Relaxed structures from a DFT study of SiMe3Cl adsorbed on W(110), with half a layer of O in threefold hollows (2×1)

They can include metastable forms and reference structures, such as a clean host or a free molecule. Learned potentials proposed many of the starting structures, and made any amorphous part.

A slab (C3ClH9O8SiW64), relaxed in r2SCAN+rVV10 with the first 32 atoms held:
86
Lattice="10.9511 0 0 -3.6504 10.3248 0 0 0 29" pbc="T T F"
W 0.913 1.291 5
W 3.65 1.291 5
W 6.388 1.291 5
W 9.126 1.291 5
W 0 3.872 5
W 2.738 3.872 5
W 5.476 3.872 5
W 8.213 3.872 5
W -0.913 6.453 5
W 1.825 6.453 5
W 4.563 6.453 5
W 7.301 6.453 5
W -1.825 9.034 5
W 0.913 9.034 5
W 3.65 9.034 5
W 6.388 9.034 5
W 0 0 7.235
W 2.738 0 7.235
W 5.476 0 7.235
W 8.213 0 7.235
W -0.913 2.581 7.235
W 1.825 2.581 7.235
W 4.563 2.581 7.235
W 7.301 2.581 7.235
W -1.825 5.162 7.235
W 0.913 5.162 7.235
W 3.65 5.162 7.235
W 6.388 5.162 7.235
W -2.738 7.744 7.235
W 0 7.744 7.235
W 2.738 7.744 7.235
W 5.476 7.744 7.235
W 0.904 1.301 9.497
W 3.631 1.301 9.459
W 6.376 1.302 9.5
W 9.106 1.303 9.46
W -0.008 3.881 9.499
W 2.723 3.887 9.47
W 5.46 3.887 9.506
W 8.195 3.882 9.46
W -0.918 6.461 9.498
W 1.813 6.461 9.466
W 4.553 6.462 9.506
W 7.284 6.464 9.458
W -1.834 9.043 9.498
W 0.894 9.046 9.456
W 3.642 9.046 9.494
W 6.372 9.051 9.455
W 2.642 7.837 11.642
W 5.376 0.085 11.664
W 10.851 0.083 11.66
W 1.833 2.548 11.707
W 7.31 2.555 11.719
W 4.463 2.658 11.662
W 9.93 2.656 11.662
W 0.913 5.135 11.714
W 6.406 5.137 11.711
W 3.541 5.234 11.726
W 9.018 5.246 11.661
W 0.018 7.718 11.712
W 5.497 7.724 11.703
W 8.121 7.828 11.659
W -0.896 10.296 11.715
W 4.574 10.303 11.714
O 0.413 3.475 12.849
O 1.336 0.901 12.856
O 6.806 0.902 12.866
O 5.893 3.487 12.863
O -0.489 6.066 12.86
O 5.049 6.106 12.863
O -1.398 8.647 12.861
O 4.081 8.646 12.858
Cl 2.768 4.874 14.501
H 1.861 8.261 14.532
H 4.774 7.674 15.015
H 0.592 7.245 15.235
C 1.56 7.711 15.428
Si 2.839 6.466 15.928
C 4.562 7.138 15.94
H 5.299 6.341 16.055
H 1.433 8.445 16.229
H 4.674 7.835 16.776
H 1.399 5.156 17.449
C 2.39 5.607 17.512
H 3.108 4.822 17.754
H 2.384 6.327 18.335

A slab (C3ClH9O8SiW64), relaxed in r2SCAN+rVV10 with the first 32 atoms held:
86
Lattice="10.9511 0 0 -3.6504 10.3248 0 0 0 29" pbc="T T F"
W 0.913 1.291 5
W 3.65 1.291 5
W 6.388 1.291 5
W 9.126 1.291 5
W 0 3.872 5
W 2.738 3.872 5
W 5.476 3.872 5
W 8.213 3.872 5
W -0.913 6.453 5
W 1.825 6.453 5
W 4.563 6.453 5
W 7.301 6.453 5
W -1.825 9.034 5
W 0.913 9.034 5
W 3.65 9.034 5
W 6.388 9.034 5
W 0 0 7.235
W 2.738 0 7.235
W 5.476 0 7.235
W 8.213 0 7.235
W -0.913 2.581 7.235
W 1.825 2.581 7.235
W 4.563 2.581 7.235
W 7.301 2.581 7.235
W -1.825 5.162 7.235
W 0.913 5.162 7.235
W 3.65 5.162 7.235
W 6.388 5.162 7.235
W -2.738 7.744 7.235
W 0 7.744 7.235
W 2.738 7.744 7.235
W 5.476 7.744 7.235
W 0.903 1.3 9.496
W 3.632 1.301 9.459
W 6.377 1.301 9.499
W 9.106 1.302 9.46
W -0.008 3.88 9.498
W 2.723 3.888 9.469
W 5.458 3.887 9.505
W 8.195 3.881 9.457
W -0.918 6.461 9.496
W 1.813 6.462 9.467
W 4.553 6.463 9.507
W 7.284 6.464 9.457
W -1.834 9.043 9.498
W 0.895 9.046 9.457
W 3.642 9.046 9.497
W 6.371 9.05 9.457
W 2.644 7.842 11.648
W 5.376 0.087 11.667
W 10.851 0.083 11.66
W 1.832 2.551 11.704
W 7.311 2.554 11.716
W 4.46 2.663 11.659
W 9.931 2.656 11.661
W 0.91 5.134 11.712
W 6.41 5.137 11.705
W 3.544 5.232 11.724
W 9.019 5.246 11.66
W 0.018 7.718 11.715
W 5.495 7.721 11.708
W 8.121 7.827 11.658
W -0.895 10.297 11.713
W 4.576 10.303 11.717
O 1.34 0.902 12.857
O 6.806 0.905 12.867
O 0.418 3.47 12.854
O 5.901 3.484 12.867
O -0.495 6.067 12.856
O 5.056 6.093 12.866
O -1.401 8.648 12.858
O 4.08 8.649 12.856
Cl 2.548 5.43 14.423
H 3.871 2.158 14.568
H 5.749 4.472 15.066
H 2.201 2.202 15.154
C 3.237 2.426 15.418
Si 3.466 4.194 15.918
C 5.237 4.718 15.998
H 5.329 5.791 16.171
H 3.522 1.777 16.252
H 5.74 4.191 16.814
H 1.445 4.367 17.324
C 2.499 4.619 17.445
H 2.574 5.682 17.678
H 2.888 4.056 18.298

A slab (C3ClH9O8SiW64), relaxed in r2SCAN+rVV10 with the first 32 atoms held:
86
Lattice="10.9511 0 0 -3.6504 10.3248 0 0 0 29" pbc="T T F"
W 0.913 1.291 5
W 3.65 1.291 5
W 6.388 1.291 5
W 9.126 1.291 5
W 0 3.872 5
W 2.738 3.872 5
W 5.476 3.872 5
W 8.213 3.872 5
W -0.913 6.453 5
W 1.825 6.453 5
W 4.563 6.453 5
W 7.301 6.453 5
W -1.825 9.034 5
W 0.913 9.034 5
W 3.65 9.034 5
W 6.388 9.034 5
W 0 0 7.235
W 2.738 0 7.235
W 5.476 0 7.235
W 8.213 0 7.235
W -0.913 2.581 7.235
W 1.825 2.581 7.235
W 4.563 2.581 7.235
W 7.301 2.581 7.235
W -1.825 5.162 7.235
W 0.913 5.162 7.235
W 3.65 5.162 7.235
W 6.388 5.162 7.235
W -2.738 7.744 7.235
W 0 7.744 7.235
W 2.738 7.744 7.235
W 5.476 7.744 7.235
W 0.903 1.299 9.496
W 3.633 1.301 9.458
W 6.377 1.301 9.499
W 9.106 1.302 9.459
W -0.008 3.881 9.498
W 2.722 3.886 9.466
W 5.46 3.885 9.505
W 8.195 3.882 9.458
W -0.917 6.461 9.498
W 1.81 6.462 9.466
W 4.553 6.463 9.506
W 7.283 6.464 9.459
W -1.835 9.043 9.498
W 0.895 9.045 9.457
W 3.642 9.045 9.497
W 6.371 9.05 9.459
W 2.643 7.84 11.65
W 5.376 0.085 11.666
W 10.851 0.085 11.662
W 1.832 2.551 11.699
W 7.311 2.554 11.716
W 4.462 2.66 11.664
W 9.93 2.657 11.657
W 0.92 5.139 11.724
W 6.41 5.137 11.711
W 3.549 5.234 11.703
W 9.022 5.246 11.661
W 0.018 7.719 11.716
W 5.495 7.721 11.712
W 8.12 7.827 11.659
W -0.896 10.297 11.711
W 4.576 10.303 11.717
O 1.345 0.906 12.861
O 6.806 0.906 12.865
O 0.416 3.468 12.851
O 5.899 3.489 12.864
O -0.498 6.069 12.859
O 5.032 6.088 12.86
O -1.401 8.649 12.859
O 4.077 8.649 12.856
H 3.247 1.954 14.506
Cl 2.484 5.381 14.516
H 4.631 2.892 15.096
H 0.412 2.734 15.2
C 3.654 2.488 15.37
Si 2.493 3.803 15.961
C 0.746 3.213 16.121
H 3.799 1.75 16.165
H 0.066 4.036 16.346
H 0.681 2.483 16.934
H 4.117 5.042 17.348
C 3.114 4.64 17.498
H 2.459 5.461 17.795
H 3.154 3.922 18.322

A slab (C3ClH9O8SiW64), relaxed in r2SCAN+rVV10 with the first 32 atoms held:
86
Lattice="10.9511 0 0 -3.6504 10.3248 0 0 0 29" pbc="T T F"
W 0.913 1.291 5
W 3.65 1.291 5
W 6.388 1.291 5
W 9.126 1.291 5
W 0 3.872 5
W 2.738 3.872 5
W 5.476 3.872 5
W 8.213 3.872 5
W -0.913 6.453 5
W 1.825 6.453 5
W 4.563 6.453 5
W 7.301 6.453 5
W -1.825 9.034 5
W 0.913 9.034 5
W 3.65 9.034 5
W 6.388 9.034 5
W 0 0 7.235
W 2.738 0 7.235
W 5.476 0 7.235
W 8.213 0 7.235
W -0.913 2.581 7.235
W 1.825 2.581 7.235
W 4.563 2.581 7.235
W 7.301 2.581 7.235
W -1.825 5.162 7.235
W 0.913 5.162 7.235
W 3.65 5.162 7.235
W 6.388 5.162 7.235
W -2.738 7.744 7.235
W 0 7.744 7.235
W 2.738 7.744 7.235
W 5.476 7.744 7.235
W 0.902 1.3 9.498
W 3.633 1.301 9.459
W 6.379 1.3 9.499
W 9.107 1.302 9.462
W -0.01 3.881 9.498
W 2.721 3.884 9.46
W 5.466 3.881 9.501
W 8.195 3.883 9.461
W -0.922 6.463 9.499
W 1.808 6.464 9.461
W 4.553 6.462 9.502
W 7.283 6.465 9.461
W -1.834 9.044 9.499
W 0.895 9.045 9.46
W 3.641 9.044 9.5
W 6.37 9.047 9.461
W 5.377 0.083 11.662
W 10.852 0.085 11.665
W 1.838 2.556 11.707
W 7.315 2.557 11.718
W 4.462 2.662 11.663
W 9.938 2.665 11.664
W 0.924 5.138 11.712
W 6.405 5.139 11.715
W 3.549 5.245 11.67
W 9.027 5.246 11.663
W 0.017 7.719 11.717
W 5.493 7.722 11.717
W 2.64 7.827 11.663
W 8.116 7.827 11.663
W -0.897 10.298 11.712
W 4.579 10.302 11.719
O 1.342 0.909 12.857
O 6.807 0.908 12.857
O 0.43 3.488 12.857
O 5.896 3.493 12.857
O -0.49 6.069 12.856
O 4.993 6.077 12.853
O -1.403 8.652 12.855
O 4.071 8.652 12.856
H 2.628 4.536 14.314
H 3.719 1.524 14.389
H 4.068 5.013 15.232
H 5.11 2.132 15.299
H 0.837 2.207 15.268
C 3.043 4.648 15.326
C 4.089 1.759 15.396
H 2.45 5.406 15.841
H 4.114 0.824 15.96
Si 2.961 3.004 16.199
C 1.217 2.376 16.279
H 1.161 1.433 16.826
H 0.56 3.094 16.774
Cl 3.649 3.306 18.134

A slab (C3ClH9O8SiW64), relaxed in r2SCAN+rVV10 with the first 32 atoms held:
86
Lattice="10.9511 0 0 -3.6504 10.3248 0 0 0 29" pbc="T T F"
W 0.913 1.291 5
W 3.65 1.291 5
W 6.388 1.291 5
W 9.126 1.291 5
W 0 3.872 5
W 2.738 3.872 5
W 5.476 3.872 5
W 8.213 3.872 5
W -0.913 6.453 5
W 1.825 6.453 5
W 4.563 6.453 5
W 7.301 6.453 5
W -1.825 9.034 5
W 0.913 9.034 5
W 3.65 9.034 5
W 6.388 9.034 5
W 0 0 7.235
W 2.738 0 7.235
W 5.476 0 7.235
W 8.213 0 7.235
W -0.913 2.581 7.235
W 1.825 2.581 7.235
W 4.563 2.581 7.235
W 7.301 2.581 7.235
W -1.825 5.162 7.235
W 0.913 5.162 7.235
W 3.65 5.162 7.235
W 6.388 5.162 7.235
W -2.738 7.744 7.235
W 0 7.744 7.235
W 2.738 7.744 7.235
W 5.476 7.744 7.235
W 1.808 6.463 9.441
W 0.906 1.305 9.499
W 3.632 1.306 9.459
W 6.377 1.303 9.494
W 9.112 1.301 9.457
W -0.007 3.879 9.497
W 2.722 3.886 9.454
W 5.468 3.885 9.501
W 8.196 3.888 9.463
W -0.929 6.467 9.501
W 4.554 6.454 9.49
W 7.276 6.467 9.477
W -1.841 9.045 9.517
W 0.898 9.045 9.453
W 3.65 9.04 9.492
W 6.378 9.046 9.486
W 3.529 5.268 11.624
W 2.652 7.829 11.646
W 8.183 0.001 11.695
W 5.363 0.089 11.653
W 10.82 0.109 11.695
W 1.838 2.544 11.707
W 7.316 2.573 11.713
W 9.941 2.64 11.667
W 4.463 2.67 11.654
W 0.936 5.125 11.705
W 6.389 5.146 11.728
W 9.015 5.266 11.672
W 0.037 7.716 11.694
W 8.15 7.769 11.719
W -0.898 10.293 11.706
W 5.459 7.736 11.764
O 1.384 0.93 12.868
O 6.796 0.927 12.851
O 0.413 3.482 12.853
O 5.897 3.479 12.863
O -0.466 6.05 12.854
O -1.299 8.645 12.866
O 4.032 8.694 12.862
O 5.006 5.988 13.11
Cl 6.923 8.671 13.683
H 2.803 4.434 14.746
H 4.221 3.372 14.833
Si 4.903 5.77 14.828
H 7.025 4.529 15.065
C 3.8 4.316 15.18
H 7.321 6.27 15.169
H 3.113 7.438 15.17
C 6.629 5.473 15.444
H 4.686 8.2 15.392
C 4.122 7.284 15.561
H 3.672 4.249 16.266
H 6.611 5.412 16.537
H 4.037 7.127 16.641

A slab (C3ClH9O8SiW64), relaxed in r2SCAN+rVV10 with the first 32 atoms held:
86
Lattice="10.9511 0 0 -3.6504 10.3248 0 0 0 29" pbc="T T F"
W 0.913 1.291 5
W 3.65 1.291 5
W 6.388 1.291 5
W 9.126 1.291 5
W 0 3.872 5
W 2.738 3.872 5
W 5.476 3.872 5
W 8.213 3.872 5
W -0.913 6.453 5
W 1.825 6.453 5
W 4.563 6.453 5
W 7.301 6.453 5
W -1.825 9.034 5
W 0.913 9.034 5
W 3.65 9.034 5
W 6.388 9.034 5
W 0 0 7.235
W 2.738 0 7.235
W 5.476 0 7.235
W 8.213 0 7.235
W -0.913 2.581 7.235
W 1.825 2.581 7.235
W 4.563 2.581 7.235
W 7.301 2.581 7.235
W -1.825 5.162 7.235
W 0.913 5.162 7.235
W 3.65 5.162 7.235
W 6.388 5.162 7.235
W -2.738 7.744 7.235
W 0 7.744 7.235
W 2.738 7.744 7.235
W 5.476 7.744 7.235
W 7.282 6.462 9.449
W 6.373 9.049 9.448
W 0.904 1.303 9.495
W 3.635 1.3 9.463
W 6.378 1.304 9.502
W 9.108 1.307 9.455
W -0.009 3.879 9.497
W 2.725 3.885 9.469
W 5.469 3.882 9.501
W 8.194 3.886 9.451
W -0.925 6.454 9.484
W 1.805 6.467 9.466
W 4.548 6.466 9.508
W -1.828 9.041 9.492
W 0.904 9.044 9.486
W 3.634 9.047 9.511
W 9.022 5.264 11.646
W 5.341 0.108 11.701
W 10.842 0.086 11.653
W 1.84 2.558 11.725
W 4.465 2.635 11.667
W 7.313 2.561 11.704
W 9.937 2.674 11.661
W 0.926 5.135 11.716
W 6.403 5.137 11.71
W 3.522 5.269 11.652
W -0.021 7.732 11.723
W 5.5 7.724 11.683
W 2.685 7.764 11.724
W 8.111 7.831 11.655
W -0.939 10.319 11.704
W 4.575 10.3 11.698
O 1.306 0.918 12.858
O 6.864 0.936 12.86
O 0.41 3.485 12.859
O 5.889 3.476 12.857
O -0.487 6.034 12.87
O -1.451 8.669 12.855
O 4.181 8.669 12.858
O 5.088 6.025 13.099
Cl 1.45 8.613 13.696
Si 5.19 5.919 14.823
H 7.148 4.374 14.917
H 7.665 6.07 14.898
H 4.093 3.703 14.953
H 2.895 5.006 14.988
H 5.586 8.34 15.175
C 3.887 4.703 15.338
C 6.908 5.376 15.275
H 3.87 7.967 15.336
C 4.875 7.598 15.543
H 3.845 4.645 16.43
H 6.99 5.372 16.366
H 4.998 7.527 16.628

A slab (C3ClH9O8SiW64), relaxed in r2SCAN+rVV10 with the first 32 atoms held:
86
Lattice="10.9511 0 0 -3.6504 10.3248 0 0 0 29" pbc="T T F"
W 0.913 1.291 5
W 3.65 1.291 5
W 6.388 1.291 5
W 9.126 1.291 5
W 0 3.872 5
W 2.738 3.872 5
W 5.476 3.872 5
W 8.213 3.872 5
W -0.913 6.453 5
W 1.825 6.453 5
W 4.563 6.453 5
W 7.301 6.453 5
W -1.825 9.034 5
W 0.913 9.034 5
W 3.65 9.034 5
W 6.388 9.034 5
W 0 0 7.235
W 2.738 0 7.235
W 5.476 0 7.235
W 8.213 0 7.235
W -0.913 2.581 7.235
W 1.825 2.581 7.235
W 4.563 2.581 7.235
W 7.301 2.581 7.235
W -1.825 5.162 7.235
W 0.913 5.162 7.235
W 3.65 5.162 7.235
W 6.388 5.162 7.235
W -2.738 7.744 7.235
W 0 7.744 7.235
W 2.738 7.744 7.235
W 5.476 7.744 7.235
W 9.109 1.3 9.444
W 6.369 9.049 9.447
W 0.9 1.292 9.481
W 3.63 1.302 9.471
W 6.367 1.304 9.501
W -0.004 3.879 9.489
W 2.729 3.886 9.492
W 5.457 3.889 9.521
W 8.192 3.886 9.451
W -0.923 6.464 9.494
W 1.814 6.462 9.464
W 4.556 6.462 9.517
W 7.282 6.47 9.458
W -1.836 9.044 9.497
W 0.899 9.046 9.464
W 3.641 9.042 9.493
W 10.858 0.105 11.642
W 9.935 2.672 11.646
W 5.375 0.091 11.674
W 1.799 2.564 11.726
W 4.494 2.604 11.711
W 7.322 2.561 11.691
W 6.405 5.146 11.714
W 0.881 5.159 11.7
W 3.484 5.248 11.727
W 9.003 5.258 11.654
W 0.017 7.732 11.715
W 5.483 7.74 11.68
W 2.647 7.795 11.667
W 8.113 7.843 11.66
W -0.906 10.305 11.717
W 4.58 10.296 11.699
O 1.333 0.877 12.876
O 6.84 0.904 12.852
O 0.368 3.511 12.851
O 5.994 3.488 12.862
O -0.514 6.078 12.856
O -1.408 8.649 12.859
O 4.09 8.662 12.857
O 5.124 6.107 13.097
Cl 3.253 3.469 13.686
H 5.96 8.737 14.723
Si 5.236 6.344 14.812
H 7.36 7.648 14.764
H 3.131 7.607 15.036
C 6.343 7.803 15.135
H 7.013 4.664 15.161
H 2.815 5.872 15.188
H 5.437 3.931 15.444
C 3.519 6.668 15.435
C 6.017 4.843 15.572
H 6.416 7.925 16.221
H 3.548 6.755 16.526
H 6.131 5.034 16.644

A slab (C3ClH9O8SiW64), relaxed in rev-vdW-DF2 with the first 32 atoms held:
86
Lattice="10.9873 0 0 -3.6624 10.3589 0 0 0 29.0957" pbc="T T F"
W 0.916 1.295 5.017
W 3.662 1.295 5.017
W 6.409 1.295 5.017
W 9.156 1.295 5.017
W 0 3.885 5.017
W 2.747 3.885 5.017
W 5.494 3.885 5.017
W 8.24 3.885 5.017
W -0.916 6.474 5.017
W 1.831 6.474 5.017
W 4.578 6.474 5.017
W 7.325 6.474 5.017
W -1.831 9.064 5.017
W 0.916 9.064 5.017
W 3.662 9.064 5.017
W 6.409 9.064 5.017
W 0 0 7.259
W 2.747 0 7.259
W 5.494 0 7.259
W 8.24 0 7.259
W -0.916 2.59 7.259
W 1.831 2.59 7.259
W 4.578 2.59 7.259
W 7.325 2.59 7.259
W -1.831 5.179 7.259
W 0.916 5.179 7.259
W 3.662 5.179 7.259
W 6.409 5.179 7.259
W -2.747 7.77 7.259
W 0 7.77 7.259
W 2.747 7.77 7.259
W 5.494 7.77 7.259
W 0.906 1.305 9.526
W 3.642 1.307 9.488
W 6.396 1.306 9.529
W 9.135 1.309 9.488
W -0.009 3.894 9.528
W 2.732 3.902 9.499
W 5.477 3.899 9.534
W 8.22 3.896 9.488
W -0.923 6.482 9.526
W 1.819 6.483 9.495
W 4.566 6.483 9.535
W 7.307 6.488 9.487
W -1.841 9.073 9.527
W 0.897 9.077 9.485
W 3.653 9.077 9.524
W 6.392 9.083 9.483
W 5.389 0.091 11.703
W 10.881 0.09 11.698
W 1.832 2.562 11.74
W 7.328 2.568 11.75
W 4.472 2.672 11.698
W 9.958 2.671 11.699
W 0.907 5.155 11.743
W 6.419 5.159 11.741
W 9.042 5.27 11.698
W 0.012 7.748 11.743
W 5.509 7.757 11.733
W 2.647 7.867 11.683
W 8.143 7.861 11.695
W -0.905 10.335 11.747
W 4.584 10.342 11.746
W 3.544 5.257 11.764
O 1.341 0.909 12.901
O 6.83 0.91 12.91
O 0.413 3.492 12.893
O 5.915 3.503 12.906
O -0.491 6.09 12.904
O 5.068 6.135 12.904
O -1.401 8.68 12.905
O 4.096 8.68 12.903
Cl 2.853 4.806 14.552
H 1.734 8.114 14.608
H 4.709 7.733 15.091
H 0.53 7.052 15.382
C 1.488 7.57 15.535
Si 2.848 6.39 16.013
C 4.538 7.166 16.016
H 5.327 6.407 16.112
H 1.355 8.321 16.331
H 4.618 7.861 16.868
H 1.496 4.962 17.533
C 2.465 5.476 17.596
H 3.239 4.729 17.821
H 2.422 6.188 18.436

A slab (C3ClH9O8SiW64), relaxed in vdW-DF2 with the first 32 atoms held:
86
Lattice="11.2424 0 0 -3.7475 10.5994 0 0 0 29.7714" pbc="T T F"
W 0.937 1.325 5.133
W 3.747 1.325 5.133
W 6.558 1.325 5.133
W 9.369 1.325 5.133
W 0 3.975 5.133
W 2.811 3.975 5.133
W 5.622 3.975 5.133
W 8.431 3.975 5.133
W -0.937 6.625 5.133
W 1.873 6.625 5.133
W 4.684 6.625 5.133
W 7.495 6.625 5.133
W -1.874 9.274 5.133
W 0.937 9.274 5.133
W 3.747 9.274 5.133
W 6.558 9.274 5.133
W 0 0 7.428
W 2.811 0 7.428
W 5.622 0 7.428
W 8.431 0 7.428
W -0.937 2.65 7.428
W 1.873 2.65 7.428
W 4.684 2.65 7.428
W 7.495 2.65 7.428
W -1.874 5.299 7.428
W 0.937 5.299 7.428
W 3.747 5.299 7.428
W 6.558 5.299 7.428
W -2.811 7.95 7.428
W 0 7.95 7.428
W 2.811 7.95 7.428
W 5.622 7.95 7.428
W 3.728 1.337 9.711
W 9.348 1.338 9.711
W 2.793 3.989 9.715
W 8.413 3.987 9.712
W 1.856 6.636 9.711
W 7.476 6.637 9.711
W 0.917 9.289 9.708
W 6.54 9.29 9.709
W 0.929 1.335 9.753
W 6.549 1.336 9.754
W -0.007 3.985 9.754
W 5.611 3.986 9.756
W -0.943 6.634 9.753
W 4.675 6.633 9.757
W -1.882 9.284 9.753
W 3.74 9.286 9.751
W 5.506 0.092 11.975
W 11.126 0.091 11.974
W 1.901 2.616 12.023
W 7.522 2.618 12.028
W 4.569 2.739 11.975
W 10.186 2.735 11.974
W 0.961 5.268 12.025
W 6.59 5.269 12.025
W 3.628 5.388 11.991
W 9.249 5.391 11.975
W 0.03 7.919 12.023
W 5.654 7.923 12.021
W 2.696 8.046 11.961
W 8.319 8.042 11.973
W -0.907 10.567 12.026
W 4.712 10.57 12.026
O 1.377 0.922 13.18
O 6.995 0.92 13.186
O 0.433 3.568 13.172
O 6.058 3.574 13.183
O -0.496 6.223 13.182
O 5.144 6.238 13.177
O -1.431 8.871 13.184
O 4.19 8.868 13.184
H 1.846 8.321 15.066
Cl 2.766 4.946 15.372
H 4.813 7.717 15.481
H 0.591 7.412 15.922
C 1.567 7.891 16.032
C 4.613 7.373 16.497
Si 2.874 6.679 16.637
H 1.466 8.718 16.742
H 5.362 6.621 16.759
H 4.73 8.225 17.175
H 1.496 5.606 18.419
C 2.491 6.054 18.371
H 3.218 5.302 18.688
H 2.526 6.882 19.085

A slab (C3ClH9O8SiW64), relaxed in rev-vdW-DF2 with the first 32 atoms held:
86
Lattice="10.9873 0 0 -3.6624 10.3589 0 0 0 29.0957" pbc="T T F"
W 0.916 1.295 5.017
W 3.662 1.295 5.017
W 6.409 1.295 5.017
W 9.156 1.295 5.017
W 0 3.885 5.017
W 2.747 3.885 5.017
W 5.494 3.885 5.017
W 8.24 3.885 5.017
W -0.916 6.474 5.017
W 1.831 6.474 5.017
W 4.578 6.474 5.017
W 7.325 6.474 5.017
W -1.831 9.064 5.017
W 0.916 9.064 5.017
W 3.662 9.064 5.017
W 6.409 9.064 5.017
W 0 0 7.259
W 2.747 0 7.259
W 5.494 0 7.259
W 8.24 0 7.259
W -0.916 2.59 7.259
W 1.831 2.59 7.259
W 4.578 2.59 7.259
W 7.325 2.59 7.259
W -1.831 5.179 7.259
W 0.916 5.179 7.259
W 3.662 5.179 7.259
W 6.409 5.179 7.259
W -2.747 7.77 7.259
W 0 7.77 7.259
W 2.747 7.77 7.259
W 5.494 7.77 7.259
W 0.906 1.307 9.525
W 3.646 1.305 9.491
W 6.398 1.308 9.531
W 9.138 1.314 9.483
W -0.009 3.892 9.526
W 2.733 3.899 9.498
W 5.485 3.895 9.53
W 8.22 3.902 9.48
W -0.928 6.475 9.512
W 1.81 6.489 9.494
W 4.561 6.487 9.536
W 7.304 6.485 9.478
W -1.834 9.069 9.522
W 0.908 9.075 9.514
W 3.646 9.076 9.538
W 6.393 9.081 9.478
W 5.353 0.112 11.739
W 10.873 0.096 11.691
W 4.474 2.65 11.703
W 7.331 2.574 11.736
W 9.965 2.69 11.697
W 0.925 5.157 11.75
W 6.418 5.158 11.743
W 3.534 5.293 11.693
W 9.047 5.288 11.684
W 5.512 7.751 11.715
W 8.132 7.864 11.692
W 4.583 10.337 11.728
W -0.947 10.355 11.736
W 1.84 2.57 11.757
W -0.026 7.762 11.756
W 2.692 7.792 11.755
O 1.315 0.923 12.904
O 6.886 0.944 12.903
O 0.414 3.5 12.905
O 5.912 3.49 12.903
O -0.489 6.059 12.914
O -1.457 8.7 12.9
O 4.197 8.701 12.901
O 5.106 6.048 13.146
Cl 1.453 8.635 13.737
Si 5.206 5.936 14.89
H 7.694 6.123 14.945
H 4.147 3.685 15.008
H 7.191 4.409 14.981
H 2.914 4.975 15.055
C 6.944 5.419 15.338
H 5.561 8.375 15.265
C 3.92 4.686 15.401
H 3.835 7.969 15.395
C 4.85 7.614 15.618
H 7.035 5.423 16.437
H 3.887 4.623 16.501
H 4.955 7.535 16.713

A slab (C3ClH9O8SiW64), relaxed in vdW-DF2 with the first 32 atoms held:
86
Lattice="11.2424 0 0 -3.7475 10.5994 0 0 0 29.7714" pbc="T T F"
W 0.937 1.325 5.133
W 3.747 1.325 5.133
W 6.558 1.325 5.133
W 9.369 1.325 5.133
W 0 3.975 5.133
W 2.811 3.975 5.133
W 5.622 3.975 5.133
W 8.431 3.975 5.133
W -0.937 6.625 5.133
W 1.873 6.625 5.133
W 4.684 6.625 5.133
W 7.495 6.625 5.133
W -1.874 9.274 5.133
W 0.937 9.274 5.133
W 3.747 9.274 5.133
W 6.558 9.274 5.133
W 0 0 7.428
W 2.811 0 7.428
W 5.622 0 7.428
W 8.431 0 7.428
W -0.937 2.65 7.428
W 1.873 2.65 7.428
W 4.684 2.65 7.428
W 7.495 2.65 7.428
W -1.874 5.299 7.428
W 0.937 5.299 7.428
W 3.747 5.299 7.428
W 6.558 5.299 7.428
W -2.811 7.95 7.428
W 0 7.95 7.428
W 2.811 7.95 7.428
W 5.622 7.95 7.428
W 0.931 1.336 9.749
W 3.727 1.333 9.707
W 9.351 1.345 9.701
W -0.006 3.981 9.747
W 2.798 3.989 9.72
W 8.407 3.987 9.702
W -0.948 6.626 9.741
W 1.852 6.642 9.718
W 7.472 6.636 9.702
W 0.933 9.28 9.74
W 6.546 9.292 9.7
W 6.547 1.335 9.754
W 5.614 3.985 9.754
W 4.669 6.645 9.767
W -1.87 9.276 9.751
W 3.742 9.283 9.76
W 5.494 0.136 11.974
W 11.127 0.098 11.96
W 1.907 2.608 12.033
W 7.524 2.634 12.018
W 4.574 2.714 11.978
W 10.188 2.741 11.967
W 0.955 5.25 12.018
W 6.578 5.277 12.027
W 3.597 5.416 11.955
W 9.238 5.404 11.954
W 5.654 7.927 11.997
W 8.319 8.042 11.968
W -0.924 10.573 12.02
W 4.716 10.569 12.004
W 0.014 7.929 12.051
W 2.738 7.959 12.062
O 1.367 0.922 13.18
O 7.033 0.943 13.168
O 0.429 3.557 13.177
O 6.047 3.562 13.185
O -0.519 6.157 13.178
O -1.479 8.882 13.181
O 4.296 8.915 13.185
O 5.259 6.196 13.481
Cl 1.505 8.419 14.247
Si 5.322 6.117 15.24
H 4.01 3.993 15.377
H 7.129 4.382 15.429
H 2.934 5.402 15.445
H 7.826 6.013 15.365
H 5.922 8.521 15.582
H 4.174 8.302 15.704
C 3.9 5.006 15.77
C 6.994 5.416 15.752
C 5.137 7.85 15.941
H 7.059 5.44 16.845
H 3.877 4.941 16.863
H 5.229 7.785 17.03
